Relaxed structures from a DFT study of SnI4 adsorbed on bare Cu(111)

They can include metastable forms and reference structures, such as a clean host or a free molecule. Learned potentials proposed many of the starting structures, and made any amorphous part.

A slab (64 Cu, 4 I and 1 Sn atoms), relaxed in r2SCAN+rVV10 with the first 32 atoms held:
69
Lattice="10.07 0 0 -5.035 8.7209 0 0 0 27" pbc="T T F"
Cu 0 1.454 5
Cu 2.518 1.454 5
Cu 5.035 1.454 5
Cu 7.553 1.454 5
Cu -1.259 3.634 5
Cu 1.259 3.634 5
Cu 3.776 3.634 5
Cu 6.294 3.634 5
Cu -2.518 5.814 5
Cu 0 5.814 5
Cu 2.518 5.814 5
Cu 5.035 5.814 5
Cu -3.776 7.994 5
Cu -1.259 7.994 5
Cu 1.259 7.994 5
Cu 3.776 7.994 5
Cu 1.259 0.727 7.056
Cu 3.776 0.727 7.056
Cu 6.294 0.727 7.056
Cu 8.811 0.727 7.056
Cu 0 2.907 7.056
Cu 2.518 2.907 7.056
Cu 5.035 2.907 7.056
Cu 7.553 2.907 7.056
Cu -1.259 5.087 7.056
Cu 1.259 5.087 7.056
Cu 3.776 5.087 7.056
Cu 6.294 5.087 7.056
Cu -2.518 7.267 7.056
Cu 0 7.267 7.056
Cu 2.518 7.267 7.056
Cu 5.035 7.267 7.056
Cu 2.503 0.019 9.096
Cu 5.017 0.015 9.12
Cu 7.522 0.015 9.101
Cu 10.029 0.031 9.114
Cu 1.233 2.193 9.117
Cu 3.751 2.192 9.099
Cu 6.262 2.199 9.146
Cu 8.772 2.193 9.118
Cu -0.031 4.363 9.079
Cu 2.475 4.373 9.104
Cu 5.02 4.379 9.098
Cu 7.534 4.372 9.127
Cu 6.271 6.547 9.105
Cu -1.313 6.567 9.09
Cu 1.241 6.571 9.08
Cu 3.763 6.564 9.113
Cu -0.038 5.839 11.042
Cu 2.472 1.482 11.136
Cu -1.299 3.639 11.146
Cu 3.731 3.67 11.095
Cu 2.48 5.829 11.105
Cu -3.82 8.026 11.081
Cu -0.039 1.471 11.155
Cu 4.975 1.489 11.158
Cu 7.489 1.463 11.168
Cu 6.24 3.647 11.169
Cu 1.243 3.683 11.162
Cu -2.546 5.845 11.173
Cu 4.989 5.833 11.155
Cu -1.302 8.001 11.164
Cu 1.218 7.983 11.154
Cu 3.763 8.004 11.152
Sn -0.804 6.377 13.448
I 2.519 8.516 13.42
I 3.49 0.735 13.509
I 0.013 3.071 13.456
I 6.267 5.226 13.514

A slab (64 Cu, 4 I and 1 Sn atoms), relaxed in r2SCAN+rVV10 with the first 32 atoms held:
69
Lattice="10.07 0 0 -5.035 8.7209 0 0 0 27" pbc="T T F"
Cu 0 1.45 5
Cu 2.52 1.45 5
Cu 5.04 1.45 5
Cu 7.55 1.45 5
Cu -1.26 3.63 5
Cu 1.26 3.63 5
Cu 3.78 3.63 5
Cu 6.29 3.63 5
Cu -2.52 5.81 5
Cu 0 5.81 5
Cu 2.52 5.81 5
Cu 5.04 5.81 5
Cu -3.78 7.99 5
Cu -1.26 7.99 5
Cu 1.26 7.99 5
Cu 3.78 7.99 5
Cu 1.26 0.73 7.06
Cu 3.78 0.73 7.06
Cu 6.29 0.73 7.06
Cu 8.81 0.73 7.06
Cu 0 2.91 7.06
Cu 2.52 2.91 7.06
Cu 5.04 2.91 7.06
Cu 7.55 2.91 7.06
Cu -1.26 5.09 7.06
Cu 1.26 5.09 7.06
Cu 3.78 5.09 7.06
Cu 6.29 5.09 7.06
Cu -2.52 7.27 7.06
Cu 0 7.27 7.06
Cu 2.52 7.27 7.06
Cu 5.04 7.27 7.06
Cu 2.472 0.042 9.092
Cu 5.018 0.027 9.107
Cu 7.525 0.009 9.118
Cu 10.043 0.014 9.107
Cu 1.23 2.188 9.125
Cu 3.746 2.197 9.1
Cu 6.255 2.209 9.116
Cu 8.789 2.204 9.111
Cu -0.038 4.387 9.126
Cu 2.497 4.384 9.112
Cu 5.007 4.365 9.116
Cu 7.519 4.381 9.103
Cu -1.278 6.536 9.091
Cu 1.226 6.561 9.1
Cu 3.739 6.573 9.114
Cu 6.275 6.563 9.105
Cu -1.304 8.018 11.039
Cu 7.5 1.48 11.099
Cu 1.211 3.654 11.105
Cu 2.491 5.83 11.149
Cu 4.989 5.836 11.086
Cu -0.047 1.49 11.165
Cu 2.478 1.484 11.162
Cu 5.004 1.476 11.162
Cu -1.292 3.648 11.159
Cu 3.739 3.676 11.157
Cu 6.252 3.662 11.156
Cu -0.034 5.838 11.16
Cu -2.557 5.856 11.172
Cu -3.804 8.01 11.17
Cu 1.22 8.037 11.167
Cu 3.733 8.019 11.158
Sn -2.085 7.554 13.448
I 10.009 0.03 13.488
I 3.704 2.283 13.455
I 7.54 4.352 13.492
I 1.27 6.565 13.454

A slab (64 Cu, 4 I and 1 Sn atoms), relaxed in rev-vdW-DF2 with the first 32 atoms held:
69
Lattice="10.204 0 0 -5.102 8.8369 0 0 0 27.3591" pbc="T T F"
Cu 0 1.473 5.066
Cu 2.551 1.473 5.066
Cu 5.102 1.473 5.066
Cu 7.653 1.473 5.066
Cu -1.276 3.682 5.066
Cu 1.276 3.682 5.066
Cu 3.826 3.682 5.066
Cu 6.378 3.682 5.066
Cu -2.551 5.891 5.066
Cu 0 5.891 5.066
Cu 2.551 5.891 5.066
Cu 5.102 5.891 5.066
Cu -3.826 8.1 5.066
Cu -1.276 8.1 5.066
Cu 1.276 8.1 5.066
Cu 3.826 8.1 5.066
Cu 1.276 0.737 7.15
Cu 3.826 0.737 7.15
Cu 6.378 0.737 7.15
Cu 8.928 0.737 7.15
Cu 0 2.946 7.15
Cu 2.551 2.946 7.15
Cu 5.102 2.946 7.15
Cu 7.653 2.946 7.15
Cu -1.276 5.155 7.15
Cu 1.276 5.155 7.15
Cu 3.826 5.155 7.15
Cu 6.378 5.155 7.15
Cu -2.551 7.364 7.15
Cu 0 7.364 7.15
Cu 2.552 7.364 7.15
Cu 5.102 7.364 7.15
Cu 2.526 0.01 9.218
Cu 5.072 0.018 9.218
Cu 7.625 0.007 9.227
Cu 10.181 0.017 9.222
Cu 1.232 2.228 9.229
Cu 3.815 2.233 9.23
Cu 6.336 2.227 9.229
Cu 8.912 2.229 9.232
Cu -0.03 4.437 9.215
Cu 2.525 4.427 9.229
Cu 5.076 4.438 9.214
Cu 7.624 4.42 9.218
Cu -1.278 6.649 9.204
Cu 1.236 6.648 9.24
Cu 6.324 6.647 9.206
Cu 3.81 6.65 9.24
Cu 2.515 1.508 11.23
Cu 7.609 1.499 11.241
Cu -2.589 5.917 11.177
Cu 2.514 5.922 11.249
Cu -0.035 1.499 11.297
Cu 5.06 1.495 11.297
Cu -1.329 3.688 11.304
Cu 1.253 3.702 11.296
Cu 3.776 3.697 11.304
Cu 6.349 3.691 11.297
Cu -0.033 5.911 11.299
Cu 5.062 5.913 11.3
Cu -3.847 8.117 11.303
Cu -1.328 8.114 11.308
Cu 1.251 8.12 11.303
Cu 3.776 8.121 11.31
I -0.107 4.416 13.63
I 5.082 4.452 13.629
Sn -2.584 6.822 13.629
I -0.023 0.042 13.657
I 5.076 0.004 13.662

A slab (64 Cu, 4 I and 1 Sn atoms), relaxed in vdW-DF2 with the first 32 atoms held:
69
Lattice="10.6168 0 0 -5.3084 9.1944 0 0 0 28.4661" pbc="T T F"
Cu 0 1.533 5.271
Cu 2.655 1.533 5.271
Cu 5.308 1.533 5.271
Cu 7.963 1.533 5.271
Cu -1.327 3.831 5.271
Cu 1.327 3.831 5.271
Cu 3.981 3.831 5.271
Cu 6.636 3.831 5.271
Cu -2.655 6.13 5.271
Cu 0 6.13 5.271
Cu 2.655 6.13 5.271
Cu 5.308 6.13 5.271
Cu -3.981 8.428 5.271
Cu -1.327 8.428 5.271
Cu 1.327 8.428 5.271
Cu 3.981 8.428 5.271
Cu 1.327 0.766 7.439
Cu 3.981 0.766 7.439
Cu 6.636 0.766 7.439
Cu 9.289 0.766 7.439
Cu 0 3.065 7.439
Cu 2.655 3.065 7.439
Cu 5.308 3.065 7.439
Cu 7.963 3.065 7.439
Cu -1.327 5.363 7.439
Cu 1.327 5.363 7.439
Cu 3.981 5.363 7.439
Cu 6.636 5.363 7.439
Cu -2.655 7.662 7.439
Cu 0 7.662 7.439
Cu 2.655 7.662 7.439
Cu 5.308 7.662 7.439
Cu 2.638 0.004 9.585
Cu 5.283 0.011 9.587
Cu 7.943 0.005 9.588
Cu 10.604 0.01 9.592
Cu -1.332 2.321 9.607
Cu 1.285 2.308 9.591
Cu 3.984 2.32 9.59
Cu 6.601 2.315 9.598
Cu -0.028 4.607 9.583
Cu 2.639 4.603 9.592
Cu 5.294 4.61 9.582
Cu 7.942 4.604 9.613
Cu -1.325 6.91 9.577
Cu 1.291 6.908 9.6
Cu 3.979 6.913 9.601
Cu 6.593 6.904 9.583
Cu -0.015 1.543 11.746
Cu 5.281 1.54 11.739
Cu 7.932 1.545 11.684
Cu 2.636 1.571 11.658
Cu 1.331 3.843 11.728
Cu 3.935 3.832 11.748
Cu 0 6.139 11.731
Cu 5.268 6.143 11.737
Cu -2.677 6.178 11.671
Cu 2.629 6.159 11.691
Cu 1.325 8.439 11.748
Cu -1.367 3.819 11.772
Cu 6.62 3.819 11.753
Cu -3.987 8.437 11.751
Cu -1.356 8.432 11.757
Cu 3.933 8.436 11.752
I 0.15 0.133 14.323
I -0.245 4.607 14.276
I 5.385 4.662 14.253
Sn -2.669 7.093 14.299
I 5.123 0.055 14.353

The free adsorbate (4 I and 1 Sn atoms), relaxed in rev-vdW-DF2:
5
pbc="F F F"
Sn 0 0 0
I -1.827 -1.264 -1.534
I 2.399 -0.04 -1.239
I -0.767 2.559 0.39
I 0.195 -1.255 2.383

The free adsorbate (4 I and 1 Sn atoms), relaxed in vdW-DF2:
5
pbc="F F F"
Sn 0.001 -0.002 0.001
I -1.88 -1.295 -1.578
I 2.466 -0.042 -1.272
I -0.791 2.628 0.399
I 0.204 -1.289 2.451
